Relaxed structures from a DFT study of an O vacancy holding one H in amorphous In-Zn oxide (In:Zn = 5:1)

They can include metastable forms and reference structures, such as a clean host or a free molecule. Learned potentials proposed many of the starting structures, and made any amorphous part.

A periodic cell (HIn60O101Zn12, charge +1), relaxed in r2SCAN:
174
Lattice="13.2563 0 0 0 13.2563 0 0 0 13.2563" pbc="T T T"
O 3.248 12.379 0.049
O 9.967 1.621 0.112
In 11.894 6.113 0.146
In 1.501 8.347 0.109
In 7.947 5.557 0.156
In 0.966 3.505 0.666
O 10.745 11.955 0.667
In 11.866 0.638 0.888
O 7.312 7.441 0.935
O 11.334 8.129 0.947
O 3.072 9.714 0.924
O 0.187 9.835 1.023
In 4.127 1.043 1.095
In 3.921 5.49 1.08
O 9.819 5.919 1.057
O 0.657 13.067 1.125
O 7.706 3.53 1.245
Zn 9.299 8.16 1.23
In 1.706 11.29 1.333
O 2.615 7.099 1.36
In 6.32 11.054 1.557
O 13.016 2.261 1.847
O 2.382 4.304 1.933
O 12.941 5.12 1.861
In 9.261 2.319 2.034
O 4.89 2.971 2.026
O 5.269 12.82 2.345
Zn 1.346 5.982 2.643
O 7.97 11.794 2.553
O 10.53 0.694 2.675
In 3.451 8.635 2.687
O 2.925 1.131 2.814
O 4.705 6.589 2.83
O 5.594 9.379 2.789
In 10.079 11.747 2.771
In 12.253 8.573 2.865
In 0.845 0.742 3.037
In 6.662 7.295 2.959
In 6.572 3.64 3.106
O 0.841 7.782 3.124
O 8.684 7.821 3.114
O 10.593 9.794 3.107
O 10.231 3.778 3.2
In 9.59 5.799 3.171
In 12.283 3.677 3.296
O 2.453 11.023 3.295
In 3.345 3.288 3.498
O 7.535 5.418 3.469
O 12.71 12.348 3.507
O 7.748 1.906 3.622
In 6.923 13.232 3.617
O 11.125 7.071 4.115
In 3.705 12.722 4.059
O 2.348 5.303 4.342
O 12.841 1.871 4.449
O 5.054 4.107 4.6
In 11.416 0.366 4.706
O 3.122 8.372 4.747
In 9.623 8.72 4.738
In 0.779 11.185 4.662
In 4.034 6.436 4.878
In 5.948 9.672 4.872
O 5.268 11.583 4.946
O 10.057 12.138 4.858
O 1.784 13.071 4.868
Zn 1.217 7.947 5.021
O 12.952 9.355 4.979
O 2.198 2.674 5.125
O 12.482 4.58 5.194
O 7.945 9.916 5.193
O 5.861 7.657 5.324
O 4.736 0.898 5.442
O 7.617 13.127 5.534
In 8.31 1.761 6.034
O 7.987 3.759 6.01
In 1.263 4.496 5.999
In 0.873 1.205 6.109
In 11.7 6.426 6.091
O 9.494 6.942 6.263
O 10.418 1.706 6.388
In 6.04 4.511 6.37
O 0.778 6.575 6.397
In 8.837 11.407 6.373
Zn 11.629 3.305 6.54
O 12.598 12.991 6.502
In 3.629 2.227 6.639
O 10.191 9.703 6.66
O 1.14 10.787 6.704
In 5.791 12.805 6.684
O 4.367 5.9 6.908
In 12.328 9.736 6.982
O 0.065 2.764 7.227
In 8.93 5.075 7.361
O 10.978 4.838 7.528
O 2.489 3.852 7.56
In 5.657 7.419 7.585
O 5.136 3.176 7.679
O 7.019 5.795 7.69
O 12.025 7.795 7.703
O 7.133 11.536 7.705
O 2.319 0.969 7.76
O 7.278 1.118 7.826
In 2.808 10.324 7.821
In 11.249 0.479 7.93
In 9.139 8.191 7.92
O 4.391 11.777 7.877
Zn 0.53 12.287 8.125
O 9.747 12.346 8.237
O 7.114 8.683 8.276
In 0.684 7.095 8.443
O 4.352 8.957 8.414
O 12.405 10.878 8.735
In 3.785 4.804 8.896
In 1.26 2.342 9.021
O 1.531 8.929 8.957
In 6.051 10.333 9.097
O 12.842 0.51 9.203
In 6.281 2.373 9.231
O 8 3.665 9.204
O 9.243 6.324 9.206
O 1.947 11.614 9.288
In 7.907 12.889 9.25
O 13.103 5.65 9.619
O 2.455 6.428 9.624
In 3.686 12.785 9.639
In 11.101 5.367 9.736
O 5.253 6.228 9.719
O 9.62 9.115 9.67
O 5.646 0.423 9.941
H 13.132 3.008 9.931
In 10.63 10.835 9.853
In 7.28 5.559 9.999
O 2.285 3.759 10.203
In 3.346 8.221 10.166
O 10.794 3.385 10.398
O 5.079 3.614 10.416
In 0.612 10.291 10.446
O 7.607 11.142 10.366
O 4.553 10.958 10.521
O 2.618 1.016 10.662
O 8.147 0.968 10.969
In 8.973 2.865 10.996
O 10.489 12.545 10.998
Zn 12.345 13.099 10.971
In 1.267 5.401 11.198
O 11.929 9.739 11.243
Zn 12.359 2.831 11.344
In 9.545 7.901 11.304
In 3.549 2.797 11.578
Zn 4.706 5.874 11.594
O 10.754 6.288 11.628
O 7.647 6.994 11.568
O 2.187 9.38 11.606
Zn 6.311 0.293 11.791
O 7.683 4.191 11.84
O 0.414 11.916 11.758
O 4.508 7.915 11.898
Zn 7.731 10.559 12.161
O 12.77 1.239 12.309
In 1.572 0.275 12.393
O 13.079 4.284 12.413
O 3.112 4.949 12.388
In 4 10.383 12.41
O 0.41 6.902 12.463
In 9.264 13.067 12.587
O 5.269 1.704 12.697
Zn 6.272 8.012 12.668
O 9.263 9.436 12.81
O 7.334 12.398 13.03
Zn 6.267 3.304 13.125
O 6.03 9.992 13.07
In 11.555 10.063 13.228
O 2.432 2.068 13.254
O 5.691 5.233 13.253

A periodic cell (HIn60O101Zn12, charge +1), relaxed in HSE06:
174
Lattice="13.2563 0 0 0 13.2563 0 0 0 13.2563" pbc="T T T"
O 2.443 2.062 0.011
O 5.668 5.221 0.002
O 10.007 1.604 0.128
In 7.95 5.544 0.129
In 11.908 6.142 0.128
In 1.496 8.35 0.126
O 3.255 12.358 0.089
In 0.993 3.513 0.672
O 10.782 11.939 0.674
In 11.892 0.639 0.89
O 7.314 7.407 0.912
O 9.827 5.957 1.013
O 11.351 8.165 0.965
O 3.089 9.696 0.963
O 0.222 9.851 0.991
In 4.14 1.026 1.118
In 3.902 5.505 1.058
O 0.659 13.055 1.135
O 7.732 3.564 1.23
Zn 9.3 8.153 1.182
O 2.599 7.093 1.369
In 1.727 11.287 1.353
In 6.347 11.029 1.607
O 13.051 2.265 1.844
O 12.962 5.115 1.839
O 2.429 4.285 1.936
In 9.304 2.352 1.998
O 4.941 2.897 2.088
O 5.323 12.791 2.409
O 8.017 11.793 2.531
O 10.547 0.703 2.657
Zn 1.349 5.974 2.658
In 3.51 8.579 2.67
O 2.938 1.108 2.816
O 4.728 6.603 2.803
O 5.629 9.363 2.81
In 10.127 11.755 2.771
In 6.686 7.289 2.931
In 12.226 8.57 2.899
In 0.851 0.738 3.031
In 6.61 3.664 3.098
O 10.266 3.821 3.128
In 9.612 5.827 3.121
O 0.78 7.754 3.135
O 8.693 7.849 3.08
O 10.627 9.825 3.198
In 12.301 3.691 3.275
O 2.414 11.08 3.31
O 7.576 5.435 3.446
In 7.044 0.048 3.525
In 3.382 3.272 3.508
O 12.685 12.358 3.517
O 7.81 1.951 3.562
O 11.095 7.077 4.128
In 3.693 12.71 4.086
O 2.36 5.302 4.342
O 12.818 1.89 4.42
O 5.087 4.162 4.574
In 11.4 0.388 4.685
O 3.135 8.324 4.694
In 9.587 8.725 4.739
In 0.771 11.231 4.69
O 9.964 12.238 4.843
In 4.06 6.405 4.866
In 5.917 9.638 4.898
O 1.753 13.121 4.857
Zn 1.23 7.95 5.011
O 12.994 9.389 5.014
O 2.216 2.692 5.125
O 5.038 11.432 5.107
O 12.478 4.609 5.162
O 7.912 9.921 5.186
O 5.846 7.636 5.346
O 4.653 0.842 5.506
O 7.509 13.17 5.499
O 7.963 3.73 6.032
In 1.267 4.507 5.987
In 0.815 1.247 6.075
In 8.301 1.738 6.114
In 11.705 6.438 6.084
O 9.479 6.986 6.269
In 8.81 11.413 6.35
O 10.403 1.703 6.409
In 6.01 4.466 6.395
O 0.791 6.569 6.405
Zn 11.594 3.329 6.508
O 12.577 13.006 6.454
O 10.176 9.723 6.642
In 3.561 2.17 6.68
O 1.184 10.848 6.723
In 5.737 12.732 6.66
O 4.36 5.872 6.91
In 12.319 9.761 6.978
O 0.056 2.849 7.16
In 8.911 5.126 7.301
O 10.944 4.865 7.496
O 5.111 3.102 7.649
O 2.473 3.848 7.574
In 5.636 7.394 7.585
O 7 5.779 7.671
O 12.05 7.813 7.664
O 7.126 11.529 7.678
O 2.17 0.985 7.758
In 2.821 10.344 7.844
In 11.228 0.401 7.893
O 7.313 1.1 7.872
In 9.112 8.223 7.913
O 4.419 11.771 7.987
Zn 0.6 12.345 8.137
O 9.721 12.317 8.23
O 7.089 8.667 8.269
In 0.686 7.11 8.435
O 4.34 8.943 8.421
O 12.418 10.904 8.71
In 3.757 4.787 8.912
In 1.176 2.432 8.962
O 1.537 8.931 8.972
In 6.04 10.323 9.081
O 12.801 0.523 9.161
In 6.241 2.341 9.218
O 7.933 3.652 9.197
O 9.227 6.318 9.18
O 1.98 11.607 9.323
In 7.893 12.859 9.26
O 13.088 5.686 9.615
O 2.455 6.426 9.637
In 11.088 5.396 9.723
O 5.254 6.176 9.716
O 9.658 9.107 9.653
In 3.743 12.715 9.773
H 13.038 2.99 9.9
In 10.674 10.816 9.852
O 5.689 0.402 9.983
In 7.28 5.554 9.974
O 2.237 3.734 10.217
In 3.334 8.225 10.175
O 7.578 11.113 10.345
O 5.013 3.561 10.381
O 10.759 3.46 10.458
In 0.644 10.308 10.456
O 4.574 10.893 10.577
O 2.688 0.955 10.729
In 8.931 2.876 10.927
Zn 12.362 13.118 10.947
O 8.205 0.956 10.97
O 10.515 12.502 11.004
In 1.252 5.403 11.192
O 11.973 9.756 11.241
In 9.524 7.906 11.286
Zn 12.324 2.849 11.382
O 7.648 6.983 11.541
In 3.52 2.767 11.571
Zn 4.694 5.858 11.588
O 10.785 6.348 11.605
O 2.196 9.371 11.63
O 0.433 11.94 11.736
Zn 6.37 0.325 11.828
O 7.667 4.191 11.824
O 4.517 7.906 11.886
Zn 7.723 10.578 12.159
O 12.775 1.239 12.308
In 1.581 0.268 12.42
O 13.106 4.285 12.422
O 3.093 4.947 12.378
O 0.426 6.902 12.475
In 4.014 10.341 12.456
In 9.317 13.072 12.58
O 5.281 1.693 12.734
Zn 6.283 8.008 12.652
O 9.261 9.422 12.78
O 7.405 12.4 13.024
Zn 6.263 3.304 13.146
O 6.044 9.997 13.118
In 11.595 10.07 13.217

A periodic cell (HIn60O101Zn12, charge +1), relaxed in r2SCAN:
174
Lattice="13.2563 0 0 0 13.2563 0 0 0 13.2563" pbc="T T T"
O 2.371 2.021 0.044
O 3.225 12.353 0.044
In 7.953 5.576 0.104
In 1.469 8.322 0.15
O 9.936 1.589 0.221
In 11.817 6.071 0.163
In 0.809 3.42 0.622
O 10.723 11.964 0.756
In 11.829 0.625 0.94
O 7.309 7.433 0.937
O 11.28 8.144 0.924
O 3.062 9.673 0.908
O 0.175 9.84 1.04
In 4.078 1.072 1.076
In 3.905 5.326 1.052
O 9.792 5.889 1.073
O 7.692 3.575 1.22
O 0.634 13.023 1.168
O 2.656 7.013 1.283
Zn 9.271 8.193 1.254
In 1.731 11.27 1.33
In 6.307 11.142 1.504
O 12.975 2.208 1.925
O 4.776 3.157 1.925
O 2.248 4.256 1.875
O 12.847 5.081 1.89
In 9.219 2.297 2.097
O 5.245 12.889 2.319
Zn 1.297 5.925 2.553
In 3.551 8.525 2.582
O 7.943 11.802 2.599
O 5.622 9.388 2.719
O 10.527 0.683 2.805
O 2.92 1.181 2.848
O 4.721 6.529 2.785
In 12.218 8.54 2.832
In 10.059 11.756 2.857
In 6.514 3.656 3.028
In 6.663 7.263 2.956
O 0.81 7.718 3.013
In 0.841 0.699 3.074
O 8.672 7.79 3.129
O 10.564 9.778 3.115
In 9.558 5.763 3.182
In 12.254 3.644 3.338
O 10.199 3.752 3.258
O 2.514 11.075 3.274
O 7.638 1.912 3.539
In 3.265 3.322 3.481
O 7.496 5.39 3.591
O 12.743 12.336 3.629
In 6.884 13.231 3.679
O 11.113 7.035 4.103
In 3.735 12.759 4.058
O 2.335 5.249 4.314
O 12.894 1.842 4.533
O 5.028 4.089 4.566
O 3.113 8.323 4.624
In 0.864 11.107 4.615
In 9.62 8.695 4.746
In 11.458 0.352 4.839
In 4.02 6.41 4.817
In 6.035 9.731 4.76
Zn 1.228 7.858 4.909
O 12.976 9.283 4.884
O 5.395 11.663 4.865
O 1.831 13.033 4.922
O 10.178 12.062 4.955
O 2.293 2.692 5.225
O 12.512 4.557 5.214
O 5.869 7.708 5.224
O 7.992 9.938 5.233
O 4.808 0.897 5.453
O 7.723 13.161 5.559
O 8.115 3.736 5.996
In 1.312 4.475 6.057
In 11.681 6.351 6.061
In 0.984 1.199 6.153
In 8.393 1.75 6.175
In 6.182 4.563 6.198
O 9.507 6.947 6.269
O 0.898 6.553 6.383
In 8.903 11.417 6.441
O 10.502 1.683 6.511
Zn 11.687 3.283 6.581
O 1.189 10.613 6.624
In 3.757 2.263 6.664
O 10.222 9.664 6.666
In 5.857 12.807 6.698
O 4.422 5.943 6.834
O 12.692 13.114 6.762
In 12.339 9.54 6.872
O 0.192 2.855 7.201
In 8.964 5.084 7.366
In 5.741 7.489 7.43
O 10.999 4.812 7.547
O 5.285 3.273 7.564
O 7.047 5.837 7.59
O 12.059 7.644 7.68
O 7.176 11.545 7.726
O 2.468 0.997 7.79
O 2.535 3.856 7.756
In 2.841 10.263 7.819
O 4.416 11.732 7.829
O 7.28 1.113 7.878
In 9.164 8.218 7.94
Zn 0.434 11.981 7.977
In 11.354 0.632 8.218
O 7.141 8.712 8.265
O 9.796 12.412 8.281
In 0.753 7.025 8.424
O 4.383 8.897 8.37
In 3.982 4.93 8.749
O 12.483 10.511 8.677
In 1.317 2.367 8.975
O 1.613 8.844 8.972
In 6.019 10.341 9.078
In 6.231 2.393 9.225
O 7.954 3.696 9.187
O 9.255 6.36 9.168
O 1.872 11.604 9.191
In 7.946 12.887 9.299
H 12.199 12.54 9.381
O 12.664 1.546 9.597
O 13.124 5.624 9.618
In 3.638 12.789 9.555
In 11.11 5.452 9.747
O 5.352 6.222 9.746
O 2.516 6.3 9.675
O 9.596 9.231 9.671
In 10.741 10.904 9.814
O 5.602 0.437 9.918
In 7.361 5.643 9.999
O 4.75 3.523 10.225
In 3.357 8.185 10.152
O 10.817 3.495 10.423
O 4.414 10.89 10.437
O 7.445 11.199 10.409
In 0.611 10.248 10.457
O 2.613 0.941 10.676
O 1.45 3.382 10.724
In 8.993 2.897 10.936
O 8.12 1.018 10.993
Zn 12.295 13.205 10.974
O 10.416 12.513 11.113
Zn 12.484 2.835 11.195
In 1.191 5.413 11.273
In 9.609 8.05 11.339
O 11.897 9.73 11.273
In 3.364 2.782 11.566
Zn 4.683 5.894 11.58
O 10.736 6.382 11.615
O 7.716 7.06 11.576
O 2.148 9.328 11.617
O 0.361 11.929 11.697
Zn 6.256 0.329 11.769
O 7.662 4.206 11.787
O 4.529 7.931 11.865
Zn 7.707 10.583 12.161
O 3.103 4.898 12.299
In 1.525 0.245 12.401
O 12.762 1.264 12.387
In 3.973 10.361 12.376
O 12.869 4.305 12.467
O 0.357 6.89 12.517
O 5.213 1.754 12.672
Zn 6.288 8.033 12.66
In 9.206 13.078 12.664
O 9.225 9.515 12.862
Zn 6.262 3.318 13.09
O 5.998 10.009 13.055
O 7.256 12.438 13.055
O 5.68 5.249 13.193
In 11.54 10.118 13.255

A periodic cell (HIn60O101Zn12, charge +1), relaxed in HSE06:
174
Lattice="13.2563 0 0 0 13.2563 0 0 0 13.2563" pbc="T T T"
O 2.374 2.019 0.054
In 7.951 5.564 0.086
In 11.836 6.088 0.136
O 3.224 12.329 0.071
O 9.959 1.557 0.24
In 1.479 8.314 0.159
In 0.818 3.423 0.632
O 10.749 11.938 0.762
O 7.312 7.408 0.909
O 11.304 8.174 0.94
O 3.076 9.656 0.934
In 11.847 0.614 0.96
In 3.892 5.309 1.045
O 9.803 5.933 1.021
O 0.213 9.845 1.014
In 4.082 1.083 1.094
O 7.713 3.611 1.195
Zn 9.278 8.178 1.205
O 0.642 13.013 1.192
O 2.66 7.002 1.293
In 1.75 11.264 1.347
In 6.318 11.144 1.518
O 13 2.206 1.931
O 4.783 3.189 1.94
O 2.252 4.247 1.888
O 12.844 5.071 1.87
In 9.227 2.3 2.07
O 5.268 12.888 2.334
Zn 1.294 5.921 2.553
In 3.605 8.482 2.56
O 7.948 11.791 2.611
O 5.652 9.381 2.72
O 10.539 0.674 2.793
O 4.753 6.536 2.777
O 2.94 1.193 2.856
In 6.69 7.263 2.923
In 12.203 8.542 2.858
In 10.061 11.758 2.854
In 6.537 3.683 3.008
O 0.761 7.693 3.026
In 0.855 0.702 3.08
In 9.581 5.783 3.12
O 8.682 7.822 3.095
O 10.211 3.772 3.192
O 10.602 9.809 3.187
In 12.253 3.647 3.318
O 2.502 11.135 3.288
O 7.615 1.909 3.411
In 3.288 3.339 3.498
O 7.543 5.408 3.525
O 12.753 12.351 3.659
In 6.921 13.246 3.665
O 11.087 7.037 4.104
In 3.737 12.777 4.073
O 2.371 5.257 4.316
O 12.863 1.853 4.522
O 5.072 4.12 4.549
O 3.128 8.301 4.576
In 0.88 11.143 4.639
In 9.596 8.706 4.738
In 11.453 0.353 4.827
In 4.053 6.41 4.813
In 6.037 9.732 4.753
Zn 1.247 7.868 4.902
O 13.012 9.313 4.908
O 5.369 11.644 4.887
O 10.113 12.128 4.945
O 1.825 13.082 4.918
O 2.29 2.712 5.221
O 12.512 4.582 5.182
O 5.854 7.732 5.249
O 7.984 9.947 5.238
O 4.744 0.869 5.521
O 7.674 13.227 5.569
O 8.082 3.706 6.023
In 1.316 4.496 6.034
In 11.682 6.36 6.04
In 0.938 1.23 6.133
In 8.401 1.741 6.313
In 6.137 4.496 6.252
O 9.495 6.993 6.266
O 0.924 6.555 6.389
In 8.893 11.428 6.435
O 10.497 1.684 6.544
Zn 11.663 3.304 6.554
O 1.247 10.646 6.627
In 3.68 2.221 6.706
O 10.212 9.681 6.657
In 5.839 12.782 6.697
O 4.423 5.925 6.835
O 12.687 13.12 6.753
In 12.324 9.551 6.863
O 0.167 2.901 7.164
In 8.946 5.145 7.291
In 5.732 7.475 7.428
O 10.962 4.835 7.506
O 5.231 3.206 7.576
O 7.027 5.817 7.571
O 12.078 7.649 7.633
O 2.507 3.873 7.747
O 7.176 11.541 7.714
O 2.341 1.023 7.8
In 2.855 10.267 7.843
O 7.271 1.088 7.944
In 9.146 8.244 7.934
O 4.432 11.735 7.892
Zn 0.468 11.991 7.975
In 11.357 0.601 8.215
O 7.128 8.697 8.264
O 9.785 12.414 8.283
In 0.748 7.033 8.417
O 4.381 8.889 8.38
O 12.502 10.51 8.654
In 3.946 4.922 8.755
In 1.227 2.425 8.941
O 1.618 8.837 8.983
O 9.235 6.344 9.14
In 6.018 10.331 9.069
In 6.175 2.364 9.247
O 7.878 3.663 9.191
O 1.899 11.589 9.211
In 7.946 12.857 9.319
H 12.224 12.539 9.352
O 12.602 1.586 9.588
O 13.106 5.646 9.61
In 11.093 5.462 9.731
O 5.345 6.176 9.736
O 2.507 6.301 9.685
O 9.649 9.211 9.656
In 3.669 12.733 9.656
In 10.782 10.886 9.812
O 5.612 0.423 9.975
In 7.348 5.621 9.977
O 4.704 3.503 10.222
In 3.347 8.181 10.158
O 7.447 11.161 10.388
O 10.769 3.542 10.463
In 0.641 10.261 10.466
O 4.439 10.854 10.477
O 2.659 0.891 10.742
O 1.46 3.375 10.694
In 8.947 2.898 10.887
O 8.163 0.996 11.004
Zn 12.309 13.201 10.978
O 10.437 12.474 11.11
Zn 12.416 2.822 11.233
In 1.178 5.397 11.259
In 9.575 8.034 11.316
O 11.949 9.76 11.272
O 7.708 7.042 11.545
In 3.333 2.761 11.558
Zn 4.659 5.87 11.572
O 10.773 6.429 11.584
O 2.159 9.32 11.632
O 0.392 11.945 11.687
Zn 6.296 0.343 11.815
O 7.657 4.211 11.773
O 4.528 7.913 11.848
Zn 7.697 10.579 12.159
O 3.078 4.877 12.301
In 1.531 0.237 12.433
O 12.761 1.253 12.405
In 3.975 10.336 12.405
O 12.891 4.297 12.466
O 0.385 6.874 12.529
Zn 6.283 8.017 12.645
O 5.232 1.743 12.715
In 9.252 13.068 12.656
O 9.226 9.487 12.828
Zn 6.254 3.331 13.103
O 5.995 10.011 13.08
O 7.316 12.416 13.056
O 5.657 5.249 13.188
In 11.58 10.111 13.246
